Relaxed structures from a DFT study of the etch step (*Si)SiHF2 + HF(g) → *SiH + SiHF3(g) (HF breaking the last Si-Si back bond) on Si(111), with one H on each top Si atom

They can include metastable forms and reference structures, such as a clean host or a free molecule. Learned potentials proposed many of the starting structures, and made any amorphous part.

A slab (F2H18Si55), relaxed in r2SCAN+rVV10 with the first 27 atoms held:
75
Lattice="11.531 0 0 -5.7655 9.9861 0 0 0 27.5" pbc="T T F"
H 1.922 1.11 6
H 5.765 1.11 6
H 9.609 1.11 6
H 0 4.438 6
H 3.844 4.438 6
H 7.687 4.438 6
H -1.922 7.767 6
H 1.922 7.767 6
H 5.766 7.767 6
Si 1.922 1.11 7.496
Si 5.765 1.11 7.496
Si 9.609 1.11 7.496
Si 0 4.438 7.496
Si 3.844 4.438 7.496
Si 7.687 4.438 7.496
Si -1.922 7.767 7.496
Si 1.922 7.767 7.496
Si 5.766 7.767 7.496
Si 0 0 8.28
Si 3.844 0 8.28
Si 7.687 0 8.28
Si -1.922 3.329 8.28
Si 1.922 3.329 8.28
Si 5.766 3.329 8.28
Si -3.844 6.657 8.28
Si 0 6.657 8.28
Si 3.844 6.657 8.28
Si -0.001 0 10.63
Si 7.689 -0.001 10.63
Si -1.921 3.328 10.63
Si 1.921 3.329 10.63
Si 5.766 3.328 10.63
Si -3.842 6.658 10.628
Si -0.001 6.658 10.629
Si 3.843 6.658 10.631
Si -1.922 9.984 10.628
Si 0.001 2.219 11.421
Si 3.844 2.216 11.412
Si 7.689 2.218 11.417
Si -1.922 5.547 11.415
Si 1.921 5.549 11.417
Si 5.768 5.549 11.412
Si -3.843 8.877 11.414
Si 0.001 8.876 11.415
Si 3.845 8.876 11.421
Si 0.001 2.219 13.774
Si 3.844 2.209 13.763
Si 7.69 2.217 13.768
Si -1.919 5.549 13.765
Si 1.915 5.552 13.769
Si 5.774 5.553 13.763
Si -3.842 8.876 13.764
Si 0.001 8.873 13.765
Si 3.845 8.875 13.774
Si 1.921 1.106 14.535
Si 5.769 1.106 14.529
Si 9.611 1.108 14.536
Si -0.002 4.437 14.539
Si 3.847 4.436 14.506
Si 7.692 4.437 14.528
Si -1.921 7.767 14.529
Si 1.922 7.769 14.539
Si 5.769 7.769 14.536
H 1.929 1.1 16.029
H 5.766 1.105 16.024
H 9.608 1.111 16.031
H -0.011 4.445 16.032
H 7.69 4.439 16.024
H -1.921 7.767 16.024
H 1.911 7.771 16.032
H 5.78 7.767 16.03
Si 3.847 4.437 16.839
F 2.507 3.757 17.367
F 3.832 5.94 17.367
H 4.978 3.75 17.5

A slab (F3H19Si55), relaxed in r2SCAN+rVV10 with the first 27 atoms held:
77
Lattice="11.531 0 0 -5.7655 9.9861 0 0 0 27.5" pbc="T T F"
H 1.922 1.11 6
H 5.765 1.11 6
H 9.609 1.11 6
H 0 4.438 6
H 3.844 4.438 6
H 7.687 4.438 6
H -1.922 7.767 6
H 1.922 7.767 6
H 5.766 7.767 6
Si 1.922 1.11 7.496
Si 5.765 1.11 7.496
Si 9.609 1.11 7.496
Si 0 4.438 7.496
Si 3.844 4.438 7.496
Si 7.687 4.438 7.496
Si -1.922 7.767 7.496
Si 1.922 7.767 7.496
Si 5.766 7.767 7.496
Si 0 0 8.28
Si 3.844 0 8.28
Si 7.687 0 8.28
Si -1.922 3.329 8.28
Si 1.922 3.329 8.28
Si 5.766 3.329 8.28
Si -3.844 6.657 8.28
Si 0 6.657 8.28
Si 3.844 6.657 8.28
Si 0 0.004 10.632
Si 7.688 0 10.63
Si -1.918 3.325 10.632
Si 1.919 3.325 10.632
Si 5.768 3.327 10.629
Si -3.844 6.657 10.627
Si -0.003 6.658 10.627
Si 3.845 6.659 10.629
Si -1.922 9.983 10.628
Si 0.001 2.219 11.44
Si 3.846 2.216 11.41
Si 7.69 2.218 11.42
Si -1.923 5.546 11.411
Si 1.921 5.548 11.405
Si 5.767 5.547 11.413
Si -3.845 8.874 11.412
Si 0.002 8.876 11.415
Si 3.845 8.878 11.417
Si 0.002 2.218 13.802
Si 3.848 2.203 13.759
Si 7.693 2.215 13.773
Si -1.925 5.549 13.759
Si 1.909 5.556 13.753
Si 5.777 5.552 13.766
Si -3.84 8.873 13.761
Si -0.001 8.876 13.765
Si 3.846 8.883 13.769
Si 1.931 1.099 14.537
Si 5.773 1.106 14.536
Si -0.005 4.449 14.534
Si 3.839 4.436 14.49
Si 7.692 4.433 14.536
Si -1.921 7.764 14.528
Si 1.924 7.771 14.526
Si 5.767 7.771 14.53
Si 9.608 1.107 14.555
H 1.977 1.063 16.027
H 5.764 1.098 16.029
H 9.585 1.09 16.046
H 7.696 4.444 16.03
H -0.007 4.507 16.025
H -1.923 7.762 16.023
H 1.922 7.761 16.021
H 5.77 7.764 16.026
Si 3.808 4.42 16.82
F 2.489 3.645 17.332
F 5.029 3.574 17.385
F 0.122 2.289 17.531
H 0.931 2.746 17.515
H 3.802 5.724 17.517

A slab (F3H19Si55), relaxed in r2SCAN+rVV10 with the first 27 atoms held:
77
Lattice="11.531 0 0 -5.7655 9.9861 0 0 0 27.5" pbc="T T F"
H 1.922 1.11 6
H 5.765 1.11 6
H 9.609 1.11 6
H 0 4.438 6
H 3.844 4.438 6
H 7.687 4.438 6
H -1.922 7.767 6
H 1.922 7.767 6
H 5.766 7.767 6
Si 1.922 1.11 7.496
Si 5.765 1.11 7.496
Si 9.609 1.11 7.496
Si 0 4.438 7.496
Si 3.844 4.438 7.496
Si 7.687 4.438 7.496
Si -1.922 7.767 7.496
Si 1.922 7.767 7.496
Si 5.766 7.767 7.496
Si 0 0 8.28
Si 3.844 0 8.28
Si 7.687 0 8.28
Si -1.922 3.329 8.28
Si 1.922 3.329 8.28
Si 5.766 3.329 8.28
Si -3.844 6.657 8.28
Si 0 6.657 8.28
Si 3.844 6.657 8.28
Si 0.002 0 10.63
Si -1.921 3.331 10.629
Si 1.921 3.329 10.63
Si 5.766 3.331 10.629
Si -3.84 6.66 10.632
Si -0.002 6.656 10.631
Si 3.845 6.656 10.63
Si -1.923 9.983 10.63
Si 1.919 9.984 10.624
Si 0 2.219 11.416
Si 3.845 2.218 11.411
Si 7.689 2.216 11.405
Si -1.921 5.548 11.427
Si 1.922 5.548 11.419
Si 5.77 5.55 11.419
Si -3.843 8.876 11.427
Si 0 8.876 11.415
Si 3.842 8.878 11.406
Si -0.001 2.22 13.766
Si 3.846 2.209 13.762
Si 7.69 2.214 13.75
Si -1.921 5.551 13.782
Si 1.913 5.554 13.774
Si 5.782 5.556 13.773
Si -3.841 8.873 13.783
Si -0.005 8.871 13.765
Si 3.839 8.878 13.751
Si 1.92 1.111 14.534
Si 5.773 1.105 14.523
Si 9.609 1.107 14.523
Si -0.001 4.434 14.542
Si 3.85 4.439 14.505
Si 7.694 4.422 14.532
Si 1.923 7.775 14.533
Si 5.754 7.779 14.533
Si -1.919 7.767 14.554
H 1.923 1.127 16.03
H 5.778 1.116 16.019
H 9.602 1.104 16.018
H 0.006 4.426 16.036
H 7.693 4.364 16.023
H -1.893 7.782 16.044
H 1.931 7.781 16.027
H 5.704 7.807 16.023
Si 3.889 4.418 16.846
F 2.644 5.209 17.439
F 5.183 5.22 17.38
F 7.556 6.591 17.438
H 3.941 3.098 17.51
H 6.749 6.131 17.466

A slab (F3H19Si55), relaxed in r2SCAN+rVV10 with the first 27 atoms held:
77
Lattice="11.531 0 0 -5.7655 9.9861 0 0 0 27.5" pbc="T T F"
H 1.922 1.11 6
H 5.765 1.11 6
H 9.609 1.11 6
H 0 4.438 6
H 3.844 4.438 6
H 7.687 4.438 6
H -1.922 7.767 6
H 1.922 7.767 6
H 5.766 7.767 6
Si 1.922 1.11 7.496
Si 5.765 1.11 7.496
Si 9.609 1.11 7.496
Si 0 4.438 7.496
Si 3.844 4.438 7.496
Si 7.687 4.438 7.496
Si -1.922 7.767 7.496
Si 1.922 7.767 7.496
Si 5.766 7.767 7.496
Si 0 0 8.28
Si 3.844 0 8.28
Si 7.687 0 8.28
Si -1.922 3.329 8.28
Si 1.922 3.329 8.28
Si 5.766 3.329 8.28
Si -3.844 6.657 8.28
Si 0 6.657 8.28
Si 3.844 6.657 8.28
Si 1.923 3.328 10.631
Si 5.766 3.328 10.631
Si 9.606 3.33 10.625
Si -3.842 6.657 10.628
Si 0.001 6.66 10.628
Si 3.845 6.658 10.631
Si -1.92 9.983 10.63
Si 1.922 9.985 10.63
Si 5.765 9.983 10.63
Si -0.003 2.219 11.406
Si 3.845 2.215 11.419
Si 7.689 2.218 11.415
Si -1.919 5.547 11.41
Si 1.922 5.549 11.415
Si 5.768 5.548 11.418
Si -3.842 8.876 11.417
Si 0.001 8.876 11.422
Si 3.844 8.875 11.421
Si -0.018 2.225 13.754
Si 3.856 2.21 13.774
Si 7.686 2.22 13.764
Si -1.924 5.55 13.757
Si 5.776 5.549 13.77
Si 1.917 5.553 13.767
Si -3.841 8.861 13.771
Si 0 8.876 13.774
Si 3.843 8.874 13.773
Si 1.907 1.109 14.487
Si 5.78 1.105 14.548
Si 9.603 1.106 14.533
Si -0.004 4.44 14.526
Si 3.845 4.439 14.516
Si 7.696 4.435 14.535
Si -1.915 7.759 14.541
Si 1.921 7.769 14.541
Si 5.764 7.767 14.543
H 1.836 1.139 15.993
H 5.803 1.12 16.038
H 9.608 1.114 16.028
H -0.007 4.432 16.021
H 7.718 4.44 16.027
H -1.921 7.734 16.032
H 1.916 7.77 16.033
H 5.773 7.771 16.036
Si 3.885 4.443 16.85
H 2.984 0.443 16.956
F 5.254 3.804 17.348
F 3.726 0.115 17.412
F 3.866 5.948 17.369
H 2.784 3.724 17.529

A slab (F3H19Si55), relaxed in r2SCAN+rVV10 with the first 27 atoms held:
77
Lattice="11.531 0 0 -5.7655 9.9861 0 0 0 27.5" pbc="T T F"
H 1.922 1.11 6
H 5.765 1.11 6
H 9.609 1.11 6
H 0 4.438 6
H 3.844 4.438 6
H 7.687 4.438 6
H -1.922 7.767 6
H 1.922 7.767 6
H 5.766 7.767 6
Si 1.922 1.11 7.496
Si 5.765 1.11 7.496
Si 9.609 1.11 7.496
Si 0 4.438 7.496
Si 3.844 4.438 7.496
Si 7.687 4.438 7.496
Si -1.922 7.767 7.496
Si 1.922 7.767 7.496
Si 5.766 7.767 7.496
Si 0 0 8.28
Si 3.844 0 8.28
Si 7.687 0 8.28
Si -1.922 3.329 8.28
Si 1.922 3.329 8.28
Si 5.766 3.329 8.28
Si -3.844 6.657 8.28
Si 0 6.657 8.28
Si 3.844 6.657 8.28
Si 0.002 0 10.629
Si -1.921 3.331 10.629
Si 1.921 3.329 10.63
Si 5.767 3.331 10.629
Si -3.84 6.66 10.631
Si -0.002 6.656 10.631
Si 3.845 6.656 10.63
Si -1.923 9.983 10.63
Si 1.919 9.984 10.624
Si 0 2.219 11.416
Si 3.845 2.218 11.411
Si 7.689 2.216 11.404
Si -1.922 5.548 11.427
Si 1.922 5.548 11.42
Si 5.77 5.55 11.419
Si -3.843 8.877 11.426
Si 0 8.875 11.416
Si 3.842 8.878 11.405
Si 7.69 2.214 13.749
Si 3.839 8.878 13.749
Si -0.001 2.22 13.766
Si 3.846 2.209 13.762
Si -1.921 5.55 13.783
Si 1.913 5.553 13.774
Si 5.782 5.556 13.774
Si -3.84 8.874 13.782
Si -0.006 8.87 13.766
Si 1.92 1.111 14.533
Si 5.774 1.105 14.522
Si 9.608 1.106 14.522
Si -0.002 4.434 14.542
Si 3.851 4.439 14.505
Si 7.694 4.421 14.533
Si 1.924 7.774 14.532
Si 5.754 7.78 14.531
Si -1.92 7.767 14.554
H 1.925 1.128 16.029
H 5.779 1.115 16.019
H 9.601 1.102 16.017
H 0.004 4.425 16.036
H 7.689 4.363 16.023
H -1.895 7.781 16.044
H 1.934 7.78 16.026
H 5.704 7.813 16.021
Si 3.889 4.411 16.846
F 2.598 5.123 17.441
F 5.132 5.287 17.387
F 7.541 6.582 17.433
H 4.016 3.092 17.502
H 6.719 6.151 17.471
